Relaxed surfaces of TeMgBa4O8 (Cmmm)

Miller indices refer to the conventional cell with roughly a = 13.4 Å, b = 5.7 Å, c = 5.7 Å. A slab's termination, or an adsorbate's site, needn't be the most stable one. Unless it was free, the lattice is the bulk crystal's, which may come from another functional.

A (100) slab (8 Ba, 2 Mg, 16 O and 2 Te atoms), relaxed in r2SCAN+rVV10:
28
Lattice="5.7383 0 0 0 5.7501 0 0 0 26.6812" pbc="T T F"
O 0 2.875 7.921
Ba 0 0 8.027
Ba 2.869 2.875 8.049
O 2.869 0 8.053
Te 2.869 0 9.996
O 1.504 1.353 9.997
O 4.235 1.353 9.997
Mg 0 2.875 9.993
O 1.504 4.397 9.997
O 4.235 4.397 9.997
Ba 0 0 11.938
O 2.869 0 11.969
Ba 2.869 2.875 11.997
O 0 2.875 12.11
O 2.869 2.875 14.571
O 0 0 14.712
Ba 2.869 0 14.743
Ba 0 2.875 14.685
Te 0 0 16.685
O 1.365 1.353 16.684
O 4.373 1.353 16.684
Mg 2.869 2.875 16.688
O 1.365 4.397 16.684
O 4.373 4.397 16.684
O 0 0 18.628
Ba 0 2.875 18.633
Ba 2.869 0 18.654
O 2.869 2.875 18.76

A (100) slab (12 Ba, 3 Mg, 24 O and 3 Te atoms), relaxed in r2SCAN+rVV10 with the first 14 atoms held:
42
Lattice="5.7383 0 0 0 5.7501 0 0 0 33.3534" pbc="T T F"
O 2.869 2.875 14.572
O 0 0 14.708
Ba 2.869 0 14.735
Ba 0 2.875 14.692
Te 0 0 16.677
O 1.369 1.345 16.677
O 4.369 1.345 16.677
Mg 2.869 2.875 16.677
O 1.369 4.405 16.677
O 4.369 4.405 16.677
O 0 0 18.646
Ba 2.869 0 18.618
Ba 0 2.875 18.662
O 2.869 2.875 18.781
O 0 2.875 7.921
Ba 0 0 8.027
Ba 2.869 2.875 8.049
O 2.869 0 8.053
Te 2.869 0 9.996
O 1.504 1.353 9.997
O 4.235 1.353 9.997
Mg 0 2.875 9.993
O 1.504 4.397 9.997
O 4.235 4.397 9.997
Ba 0 0 11.938
O 2.869 0 11.969
Ba 2.869 2.875 11.997
O 0 2.875 12.11
O 0 2.875 21.243
Ba 0 0 21.415
O 2.869 0 21.384
Ba 2.869 2.875 21.357
Te 2.869 0 23.358
O 1.504 1.353 23.357
O 4.235 1.353 23.357
Mg 0 2.875 23.36
O 1.504 4.397 23.357
O 4.235 4.397 23.357
Ba 0 0 25.326
O 2.869 0 25.3
Ba 2.869 2.875 25.305
O 0 2.875 25.432
